Relaxed structures from a DFT study of Al at the Σ5 (210)[001] symmetric tilt grain boundary in fcc Rh

They can include metastable forms and reference structures, such as a clean host or a free molecule. Learned potentials proposed many of the starting structures, and made any amorphous part.

A slab (AlRh149, net moment 6.2 μB), relaxed in r2SCAN with the first 25 atoms held:
150
Lattice="9.5015 -4.2492 0 0 8.4984 0 0 0 37.74" pbc="T T F"
Rh 8.548 -3.457 17.471
Rh 2.847 0.792 17.471
Rh 6.647 0.792 17.471
Rh 0.946 5.041 17.471
Rh 4.747 5.041 17.471
Rh 6.647 -1.758 18.122
Rh 0.947 2.491 18.122
Rh 4.747 2.491 18.122
Rh 8.548 2.491 18.122
Rh 2.847 6.74 18.122
Rh 0.947 0.028 19.313
Rh 4.747 0.028 19.313
Rh 8.548 0.028 19.313
Rh 2.847 4.278 19.313
Rh 6.647 4.278 19.313
Rh 6.647 -1.56 20.485
Rh 0.947 2.688 20.485
Rh 4.747 2.688 20.485
Rh 8.548 2.688 20.485
Rh 2.847 6.938 20.485
Rh 8.548 -3.306 21.118
Rh 2.847 0.943 21.118
Rh 6.647 0.943 21.118
Rh 0.946 5.192 21.118
Rh 4.747 5.192 21.118
Al 2.845 2.412 5.801
Rh 2.845 -0.067 6.449
Rh 0.996 4.155 6.445
Rh 4.694 4.155 6.446
Rh 6.664 -0.089 6.488
Rh 8.527 4.16 6.488
Rh 0.918 1.602 7.237
Rh 4.772 1.602 7.237
Rh 6.647 -2.634 7.253
Rh 8.545 1.615 7.253
Rh 2.845 5.871 7.265
Rh 4.745 -0.95 7.996
Rh 8.565 -0.946 7.994
Rh 6.625 3.304 7.994
Rh 0.944 7.549 7.995
Rh 2.844 3.341 8.111
Rh 8.533 -3.47 8.926
Rh 2.845 0.777 8.91
Rh 6.659 0.78 8.925
Rh 0.939 5.036 8.919
Rh 4.751 5.037 8.92
Rh 6.645 -1.752 9.772
Rh 0.942 2.491 9.782
Rh 4.748 2.492 9.783
Rh 8.546 2.497 9.772
Rh 2.845 6.742 9.764
Rh 0.944 -0.067 10.588
Rh 4.747 -0.067 10.588
Rh 8.556 -0.072 10.594
Rh 2.845 4.189 10.63
Rh 6.637 4.178 10.594
Rh 8.541 -2.626 11.456
Rh 2.846 1.623 11.452
Rh 6.652 1.623 11.455
Rh 0.946 5.882 11.462
Rh 4.745 5.882 11.462
Rh 2.846 -0.927 12.316
Rh 6.649 -0.93 12.314
Rh 0.945 3.319 12.325
Rh 4.748 3.319 12.325
Rh 8.545 3.319 12.314
Rh 0.944 0.762 13.124
Rh 4.748 0.762 13.124
Rh 8.548 0.761 13.128
Rh 2.846 5.014 13.136
Rh 6.645 5.01 13.128
Rh 4.745 -1.78 14.013
Rh 8.545 -1.782 14.018
Rh 2.846 2.467 14.018
Rh 6.649 2.467 14.018
Rh 0.947 6.719 14.013
Rh 2.847 -0.08 14.874
Rh 6.648 -0.082 14.871
Rh 0.948 4.167 14.874
Rh 4.747 4.167 14.874
Rh 8.547 4.167 14.871
Rh 6.646 -2.647 15.671
Rh 0.945 1.601 15.67
Rh 4.748 1.601 15.67
Rh 8.549 1.602 15.671
Rh 2.846 5.853 15.674
Rh 4.748 -0.912 16.566
Rh 8.547 -0.913 16.568
Rh 2.848 3.337 16.569
Rh 6.648 3.337 16.568
Rh 0.946 7.586 16.566
Rh 4.747 -0.756 22.036
Rh 8.548 -0.756 22.037
Rh 2.846 3.494 22.038
Rh 6.648 3.494 22.036
Rh 0.947 7.741 22.038
Rh 6.648 -2.472 22.909
Rh 0.946 1.774 22.905
Rh 4.747 1.777 22.909
Rh 8.548 1.775 22.908
Rh 2.847 6.024 22.908
Rh 2.847 0.091 23.711
Rh 6.648 0.089 23.711
Rh 0.947 4.334 23.728
Rh 4.747 4.339 23.711
Rh 8.548 4.34 23.711
Rh 4.745 -1.617 24.59
Rh 8.543 -1.619 24.599
Rh 2.85 2.631 24.598
Rh 6.648 2.632 24.59
Rh 0.946 6.883 24.592
Rh 4.744 0.94 25.448
Rh 6.65 5.189 25.448
Rh 0.947 0.942 25.452
Rh 8.543 0.935 25.456
Rh 2.851 5.184 25.456
Rh 2.843 -0.75 26.267
Rh 6.638 -0.747 26.278
Rh 0.946 3.499 26.264
Rh 4.754 3.502 26.278
Rh 8.55 3.499 26.267
Rh 6.648 1.806 27.132
Rh 0.945 6.052 27.132
Rh 4.745 6.055 27.131
Rh 8.554 -2.445 27.15
Rh 2.839 1.804 27.15
Rh 0.945 0.125 27.982
Rh 4.742 0.114 27.969
Rh 8.551 0.105 27.976
Rh 2.841 4.355 27.976
Rh 6.65 4.363 27.969
Rh 6.634 -1.604 28.808
Rh 4.757 2.646 28.807
Rh 8.549 2.66 28.806
Rh 2.844 6.909 28.806
Rh 0.946 2.651 28.861
Rh 8.584 -3.312 29.725
Rh 2.807 0.937 29.725
Rh 6.642 0.919 29.71
Rh 0.944 5.147 29.723
Rh 4.749 5.168 29.71
Rh 0.946 7.7 30.441
Rh 4.735 -0.758 30.486
Rh 8.514 -0.758 30.459
Rh 2.879 3.492 30.459
Rh 6.656 3.491 30.486
Rh 6.65 -2.469 31.222
Rh 4.743 1.78 31.222
Rh 8.537 1.795 31.235
Rh 2.857 6.043 31.234

A slab (AlRh149, net moment 7.4 μB), relaxed in r2SCAN with the first 25 atoms held:
150
Lattice="9.5015 -4.2492 0 0 8.4984 0 0 0 37.74" pbc="T T F"
Rh 8.548 -3.457 17.471
Rh 2.847 0.792 17.471
Rh 6.647 0.792 17.471
Rh 0.946 5.041 17.471
Rh 4.747 5.041 17.471
Rh 6.647 -1.758 18.122
Rh 0.947 2.491 18.122
Rh 4.747 2.491 18.122
Rh 8.548 2.491 18.122
Rh 2.847 6.74 18.122
Rh 0.947 0.028 19.313
Rh 4.747 0.028 19.313
Rh 8.548 0.028 19.313
Rh 2.847 4.278 19.313
Rh 6.647 4.278 19.313
Rh 6.647 -1.56 20.485
Rh 0.947 2.688 20.485
Rh 4.747 2.688 20.485
Rh 8.548 2.688 20.485
Rh 2.847 6.938 20.485
Rh 8.548 -3.306 21.118
Rh 2.847 0.943 21.118
Rh 6.647 0.943 21.118
Rh 0.946 5.192 21.118
Rh 4.747 5.192 21.118
Rh 2.845 -0.076 6.494
Rh 6.646 -0.075 6.494
Rh 0.945 4.174 6.494
Rh 4.746 4.174 6.494
Rh 8.546 4.174 6.494
Rh 6.646 -2.635 7.256
Rh 0.945 1.614 7.256
Rh 4.746 1.614 7.256
Rh 8.546 1.614 7.256
Rh 2.845 5.863 7.256
Rh 4.745 -0.954 8.012
Rh 8.545 -0.954 8.012
Rh 2.845 3.295 8.012
Rh 6.645 3.295 8.012
Rh 0.944 7.544 8.012
Rh 8.546 -3.464 8.924
Rh 2.845 0.785 8.923
Rh 6.646 0.785 8.923
Rh 0.945 5.034 8.923
Rh 4.745 5.034 8.923
Rh 6.646 -1.754 9.776
Rh 0.945 2.495 9.776
Rh 4.746 2.495 9.776
Rh 8.546 2.495 9.776
Rh 2.845 6.744 9.775
Rh 0.946 -0.071 10.595
Rh 4.746 -0.071 10.595
Rh 8.547 -0.071 10.595
Rh 2.846 4.179 10.595
Rh 6.646 4.179 10.595
Rh 8.547 -2.624 11.459
Rh 2.846 1.626 11.459
Rh 6.646 1.626 11.459
Rh 0.945 5.875 11.459
Rh 4.746 5.875 11.459
Rh 2.846 -0.932 12.316
Rh 6.647 -0.931 12.316
Rh 0.946 3.318 12.316
Rh 4.747 3.318 12.316
Rh 8.547 3.318 12.316
Rh 0.946 0.76 13.127
Rh 4.746 0.76 13.127
Rh 8.547 0.76 13.127
Rh 2.846 5.01 13.127
Rh 6.647 5.01 13.127
Rh 4.747 -1.781 14.018
Rh 8.547 -1.781 14.018
Rh 2.846 2.468 14.018
Rh 6.647 2.468 14.018
Rh 0.946 6.717 14.018
Rh 2.847 -0.082 14.872
Rh 6.648 -0.083 14.872
Rh 0.947 4.167 14.872
Rh 4.747 4.167 14.872
Rh 8.548 4.167 14.872
Rh 6.647 -2.648 15.671
Rh 0.946 1.601 15.67
Rh 4.747 1.601 15.671
Rh 8.547 1.601 15.671
Rh 2.846 5.85 15.671
Rh 4.747 -0.912 16.567
Rh 8.548 -0.912 16.567
Rh 2.847 3.337 16.567
Rh 6.648 3.337 16.567
Rh 0.947 7.586 16.567
Rh 4.747 -0.755 22.034
Rh 8.546 -0.756 22.037
Rh 2.849 3.494 22.037
Rh 6.647 3.495 22.034
Rh 0.947 7.744 22.036
Rh 6.647 -2.474 22.907
Rh 0.947 1.779 22.912
Rh 4.748 1.776 22.908
Rh 8.546 1.777 22.91
Rh 2.848 6.026 22.91
Rh 2.846 0.093 23.712
Rh 6.647 0.089 23.718
Rh 0.947 4.342 23.706
Rh 4.749 4.338 23.718
Rh 8.549 4.342 23.712
Rh 4.744 -1.617 24.588
Rh 8.547 -1.618 24.598
Rh 2.847 2.632 24.598
Rh 6.649 2.633 24.588
Rh 0.945 6.88 24.595
Rh 4.754 0.932 25.444
Rh 6.642 5.181 25.444
Rh 0.947 0.944 25.46
Rh 8.543 0.933 25.456
Rh 2.851 5.183 25.456
Rh 2.845 -0.751 26.27
Rh 6.649 -0.757 26.273
Rh 0.946 3.503 26.275
Rh 4.744 3.492 26.272
Rh 8.547 3.498 26.27
Rh 6.638 1.816 27.131
Rh 0.945 6.035 27.133
Rh 4.755 6.066 27.131
Rh 8.557 -2.449 27.152
Rh 2.836 1.8 27.152
Rh 0.945 0.123 27.983
Rh 4.751 0.116 27.972
Rh 8.555 0.099 27.986
Rh 2.837 4.348 27.986
Rh 6.641 4.365 27.972
Rh 6.654 -1.59 28.808
Al 0.946 2.666 28.83
Rh 4.739 2.659 28.808
Rh 8.544 2.656 28.809
Rh 2.849 6.905 28.809
Rh 8.551 -3.326 29.72
Rh 2.841 0.923 29.72
Rh 6.644 0.919 29.715
Rh 0.945 5.182 29.696
Rh 4.748 5.168 29.715
Rh 4.756 -0.77 30.486
Rh 8.553 -0.761 30.483
Rh 2.84 3.487 30.483
Rh 6.636 3.479 30.486
Rh 0.946 7.749 30.491
Rh 0.946 1.823 31.201
Rh 8.555 1.791 31.235
Rh 2.839 6.039 31.235
Rh 6.641 -2.464 31.251
Rh 4.753 1.785 31.251

A slab (AlRh149, net moment 8.1 μB), relaxed in r2SCAN with the first 25 atoms held:
150
Lattice="9.5015 -4.2492 0 0 8.4984 0 0 0 37.74" pbc="T T F"
Rh 8.548 -3.457 17.471
Rh 2.847 0.792 17.471
Rh 6.647 0.792 17.471
Rh 0.946 5.041 17.471
Rh 4.747 5.041 17.471
Rh 6.647 -1.758 18.122
Rh 0.947 2.491 18.122
Rh 4.747 2.491 18.122
Rh 8.548 2.491 18.122
Rh 2.847 6.74 18.122
Rh 0.947 0.028 19.313
Rh 4.747 0.028 19.313
Rh 8.548 0.028 19.313
Rh 2.847 4.278 19.313
Rh 6.647 4.278 19.313
Rh 6.647 -1.56 20.485
Rh 0.947 2.688 20.485
Rh 4.747 2.688 20.485
Rh 8.548 2.688 20.485
Rh 2.847 6.938 20.485
Rh 8.548 -3.306 21.118
Rh 2.847 0.943 21.118
Rh 6.647 0.943 21.118
Rh 0.946 5.192 21.118
Rh 4.747 5.192 21.118
Rh 2.845 -0.076 6.494
Rh 6.646 -0.076 6.494
Rh 0.945 4.174 6.494
Rh 4.746 4.174 6.494
Rh 8.546 4.174 6.494
Rh 6.646 -2.636 7.256
Rh 0.945 1.614 7.256
Rh 4.745 1.614 7.256
Rh 8.546 1.614 7.256
Rh 2.845 5.863 7.256
Rh 4.745 -0.954 8.012
Rh 8.545 -0.954 8.012
Rh 2.844 3.295 8.012
Rh 6.645 3.295 8.012
Rh 0.944 7.544 8.012
Rh 8.546 -3.464 8.923
Rh 2.845 0.785 8.923
Rh 6.646 0.785 8.923
Rh 0.945 5.034 8.923
Rh 4.745 5.034 8.923
Rh 6.646 -1.754 9.776
Rh 0.945 2.495 9.776
Rh 4.745 2.495 9.776
Rh 8.546 2.495 9.776
Rh 2.845 6.744 9.775
Rh 0.945 -0.071 10.595
Rh 4.746 -0.071 10.595
Rh 8.547 -0.071 10.595
Rh 2.846 4.178 10.595
Rh 6.646 4.178 10.595
Rh 8.546 -2.624 11.459
Rh 2.845 1.626 11.459
Rh 6.646 1.626 11.459
Rh 0.945 5.875 11.459
Rh 4.746 5.875 11.459
Rh 2.846 -0.932 12.316
Rh 6.647 -0.932 12.316
Rh 0.946 3.318 12.316
Rh 4.747 3.318 12.316
Rh 8.547 3.318 12.316
Rh 0.946 0.76 13.127
Rh 4.746 0.76 13.127
Rh 8.547 0.76 13.127
Rh 2.846 5.009 13.127
Rh 6.647 5.01 13.127
Rh 4.747 -1.781 14.018
Rh 8.547 -1.781 14.018
Rh 2.846 2.468 14.018
Rh 6.647 2.468 14.018
Rh 0.946 6.717 14.018
Rh 2.847 -0.083 14.872
Rh 6.648 -0.083 14.872
Rh 0.947 4.167 14.872
Rh 4.747 4.167 14.872
Rh 8.548 4.167 14.872
Rh 6.647 -2.648 15.671
Rh 0.946 1.601 15.671
Rh 4.747 1.601 15.671
Rh 8.547 1.601 15.671
Rh 2.846 5.85 15.67
Rh 4.747 -0.913 16.567
Rh 8.548 -0.912 16.567
Rh 2.847 3.336 16.567
Rh 6.648 3.337 16.567
Rh 0.947 7.586 16.567
Rh 4.748 -0.756 22.038
Rh 8.549 -0.756 22.038
Rh 2.847 3.492 22.039
Rh 6.647 3.493 22.038
Rh 0.946 7.743 22.038
Rh 6.647 -2.473 22.909
Rh 0.942 1.775 22.91
Rh 4.752 1.775 22.91
Rh 8.548 1.776 22.909
Rh 2.847 6.026 22.911
Rh 2.847 0.094 23.713
Rh 6.65 0.089 23.711
Rh 0.945 4.342 23.712
Rh 4.75 4.341 23.712
Rh 8.546 4.338 23.711
Rh 4.745 -1.616 24.598
Rh 8.548 -1.618 24.601
Rh 2.846 2.64 24.575
Rh 6.646 2.631 24.601
Rh 0.947 6.883 24.598
Rh 0.95 0.939 25.456
Rh 4.745 0.938 25.456
Rh 8.549 0.938 25.456
Rh 2.846 5.184 25.456
Rh 6.646 5.187 25.455
Rh 2.846 -0.75 26.277
Rh 6.654 -0.758 26.262
Rh 0.944 3.495 26.273
Rh 4.747 3.495 26.272
Rh 8.539 3.491 26.262
Rh 8.549 -2.45 27.146
Rh 6.644 1.799 27.146
Rh 0.949 6.048 27.146
Rh 4.744 6.048 27.145
Rh 2.846 1.802 27.15
Rh 0.942 0.105 27.97
Rh 4.75 0.105 27.969
Rh 8.541 0.117 27.982
Rh 2.846 4.349 27.976
Rh 6.652 4.367 27.982
Rh 6.648 -1.594 28.811
Rh 0.953 2.647 28.825
Rh 4.739 2.647 28.825
Rh 8.545 2.655 28.812
Rh 2.846 6.922 28.832
Rh 8.567 -3.337 29.743
Al 2.846 0.9 29.654
Rh 6.625 0.912 29.744
Rh 0.94 5.171 29.727
Rh 4.752 5.17 29.727
Rh 4.756 -0.758 30.505
Rh 8.55 -0.777 30.484
Rh 2.846 3.513 30.509
Rh 6.644 3.472 30.483
Rh 0.936 7.741 30.505
Rh 6.657 -2.485 31.238
Rh 1.084 1.734 31.218
Rh 4.608 1.734 31.218
Rh 8.538 1.764 31.238
Rh 2.846 6.047 31.242
